Relaxed structures: Fm-3m TiN(100) on P2/c MgWO4(010)

5 cells of TiN(100) on 2 of MgWO4(010), with [031] along [101]; the film is strained by +3.7% and −1.6% in the plane and −0.2% along its normal. The learned potential PET-MAD placed the film on the substrate, for up to three pairs of terminations. DFT then relaxed up to 6 Å on each side of the interface, with the rest of the substrate held and the rest of the film rigid, and the same atoms of each slab alone.

The interface (16 Mg, 30 N, 64 O, 30 Ti and 16 W atoms), relaxed in r2SCAN+rVV10:
156
Lattice="-4.6205 4.9075 0 -4.6955 -4.9075 0 0 0 48" pbc="T T F"
O -5.886 -2.111 7.037
O -8.118 -0.33 7.034
O -3.46 -0.33 7.034
O -5.849 2.796 7.037
Mg -4.693 -3.674 7.583
Mg -4.655 1.234 7.583
W -7.005 -1.221 8.096
W -2.347 -1.221 8.096
O -3.384 -2.715 8.618
O -5.963 0.274 8.616
O -1.305 0.274 8.616
O -3.346 2.193 8.618
O -5.982 -2.169 9.8
O -8.016 -0.278 9.796
O -3.358 -0.278 9.796
O -5.944 2.739 9.8
W -6.977 1.23 10.267
W -2.319 1.23 10.267
Mg -4.667 -1.226 11.059
Mg -4.63 3.682 11.059
O -3.549 -2.929 11.368
O -5.79 0.476 11.369
O -1.132 0.475 11.369
O -3.512 1.978 11.368
O -5.8 -1.972 12.728
O -8.193 -0.482 12.728
O -3.535 -0.482 12.728
O -5.762 2.936 12.728
Mg -4.686 -3.681 13.005
Mg -4.649 1.227 13.005
W -6.996 -1.227 13.837
W -2.338 -1.227 13.837
O -3.364 -2.771 14.265
O -5.971 0.318 14.265
O -1.313 0.318 14.265
O -3.327 2.136 14.265
O -5.989 -2.136 15.476
O -8.003 -0.318 15.476
O -3.345 -0.318 15.476
O -5.952 2.771 15.476
W -6.978 1.227 15.903
W -2.32 1.227 15.903
Mg -4.667 -1.227 16.735
Mg -4.63 3.681 16.735
O -3.554 -2.936 17.012
O -5.781 0.482 17.012
O -1.123 0.482 17.012
O -3.516 1.972 17.012
O -5.8 -1.972 18.379
O -8.193 -0.482 18.379
O -3.535 -0.482 18.379
O -5.762 2.936 18.379
Mg -4.686 -3.681 18.657
Mg -4.649 1.227 18.657
W -6.996 -1.227 19.488
W -2.338 -1.227 19.488
O -3.364 -2.771 19.916
O -5.971 0.318 19.916
O -1.313 0.318 19.916
O -3.327 2.136 19.916
O -5.989 -2.136 21.127
O -8.003 -0.318 21.127
O -3.345 -0.318 21.127
O -5.952 2.771 21.127
W -6.978 1.227 21.554
W -2.32 1.227 21.554
Mg -4.667 -1.227 22.386
Mg -4.63 3.681 22.386
O -3.554 -2.936 22.663
O -5.781 0.482 22.663
O -1.123 0.482 22.663
O -3.516 1.972 22.663
O -3.567 -0.469 23.976
O -5.731 2.924 23.976
O -5.842 -1.998 24.132
O -8.147 -0.46 24.132
Mg -4.684 -3.682 24.222
Mg -4.647 1.229 24.404
W -2.34 -1.227 25.059
W -6.993 -1.227 25.255
O -3.434 -2.772 25.517
O -1.239 0.316 25.515
O -5.92 0.238 25.777
O -3.375 2.218 25.785
O -3.252 -0.318 26.631
O -6.038 2.77 26.628
O -5.978 -2.151 26.987
O -8.003 -0.305 26.986
W -1.967 1.017 27.228
W -7.314 1.432 27.227
Mg -4.442 3.04 27.738
Mg -4.835 -0.602 27.761
O -3.75 -2.51 28.315
O -0.911 0.049 28.312
O -5.959 1.061 28.4
O -3.32 1.387 28.404
N -5.087 -0.324 30.367
N -4.188 2.762 30.373
N -6.066 -3.164 30.474
Ti -4.154 -2.252 30.457
N -2.327 -1.235 30.454
Ti -0.501 -0.219 30.456
N -7.905 0.695 30.473
Ti -3.262 0.778 30.478
Ti -6.013 1.663 30.477
Ti -6.986 -1.234 30.574
Ti -6.061 -3.217 32.545
N -4.194 -2.219 32.506
N -6.985 -1.234 32.518
Ti -2.327 -1.235 32.528
Ti -5.08 -0.274 32.523
N -0.461 -0.25 32.506
Ti -7.909 0.749 32.545
N -3.245 0.742 32.501
N -6.03 1.697 32.501
Ti -4.195 2.713 32.525
N -6.07 -3.197 34.649
Ti -4.189 -2.221 34.611
Ti -6.985 -1.234 34.601
N -2.327 -1.234 34.644
N -5.113 -0.256 34.639
Ti -0.465 -0.248 34.611
N -7.9 0.728 34.649
Ti -3.25 0.729 34.594
Ti -6.025 1.709 34.594
N -4.161 2.694 34.639
Ti -6.069 -3.196 36.739
N -4.196 -2.217 36.713
N -6.983 -1.235 36.713
Ti -2.327 -1.233 36.739
Ti -5.115 -0.252 36.739
N -0.455 -0.254 36.713
Ti -7.902 0.73 36.739
N -3.242 0.728 36.713
N -6.029 1.709 36.713
Ti -4.16 2.693 36.739
N -6.067 -3.199 38.834
Ti -4.198 -2.217 38.814
Ti -6.985 -1.236 38.814
N -2.326 -1.236 38.834
N -5.113 -0.255 38.834
Ti -0.457 -0.254 38.814
N -7.9 0.727 38.834
Ti -3.244 0.727 38.814
Ti -6.031 1.709 38.814
N -4.159 2.69 38.834
Ti -6.068 -3.199 40.804
Ti -2.326 -1.236 40.804
Ti -5.113 -0.255 40.804
Ti -7.901 0.727 40.804
Ti -4.159 2.69 40.804
N -4.197 -2.216 40.974
N -6.984 -1.234 40.974
N -0.455 -0.253 40.974
N -3.242 0.729 40.974
N -6.03 1.71 40.974

The strained slab of Fm-3m TiN(100) alone (30 N and 30 Ti atoms), relaxed in r2SCAN+rVV10:
60
Lattice="-4.6205 4.9075 0 -4.6955 -4.9075 0 0 0 24" pbc="T T F"
N -6.065 -3.197 6.705
N -2.323 -1.234 6.705
N -5.111 -0.253 6.704
N -7.898 0.729 6.705
N -4.157 2.692 6.705
Ti -4.194 -2.216 6.87
Ti -6.981 -1.235 6.87
Ti -0.453 -0.253 6.87
Ti -3.24 0.729 6.87
Ti -6.027 1.71 6.87
N -4.194 -2.215 8.835
N -6.981 -1.234 8.835
N -0.453 -0.253 8.835
N -3.24 0.729 8.835
N -6.027 1.71 8.835
Ti -6.064 -3.198 8.87
Ti -2.323 -1.234 8.87
Ti -5.111 -0.252 8.87
Ti -7.898 0.73 8.87
Ti -4.157 2.693 8.87
Ti -4.193 -2.215 10.923
Ti -6.981 -1.234 10.923
Ti -0.453 -0.252 10.923
Ti -3.239 0.729 10.923
Ti -6.027 1.71 10.923
N -6.064 -3.197 10.975
N -2.323 -1.234 10.975
N -5.11 -0.253 10.975
N -7.898 0.729 10.975
N -4.156 2.692 10.975
N -4.193 -2.216 13.04
N -6.98 -1.235 13.04
N -0.451 -0.253 13.04
N -3.239 0.728 13.04
N -6.026 1.71 13.04
Ti -6.066 -3.196 13.066
Ti -2.324 -1.233 13.066
Ti -5.111 -0.251 13.066
Ti -7.899 0.73 13.066
Ti -4.157 2.693 13.066
Ti -4.195 -2.216 15.141
Ti -6.982 -1.235 15.141
Ti -0.454 -0.253 15.141
Ti -3.241 0.728 15.141
Ti -6.028 1.71 15.141
N -6.064 -3.199 15.16
N -2.322 -1.236 15.16
N -5.11 -0.254 15.16
N -7.897 0.728 15.16
N -4.156 2.691 15.16
Ti -6.064 -3.199 17.131
Ti -2.323 -1.236 17.131
Ti -5.11 -0.254 17.131
Ti -7.898 0.727 17.131
Ti -4.156 2.691 17.131
N -4.193 -2.215 17.301
N -6.981 -1.233 17.301
N -0.452 -0.252 17.301
N -3.239 0.729 17.301
N -6.027 1.711 17.301
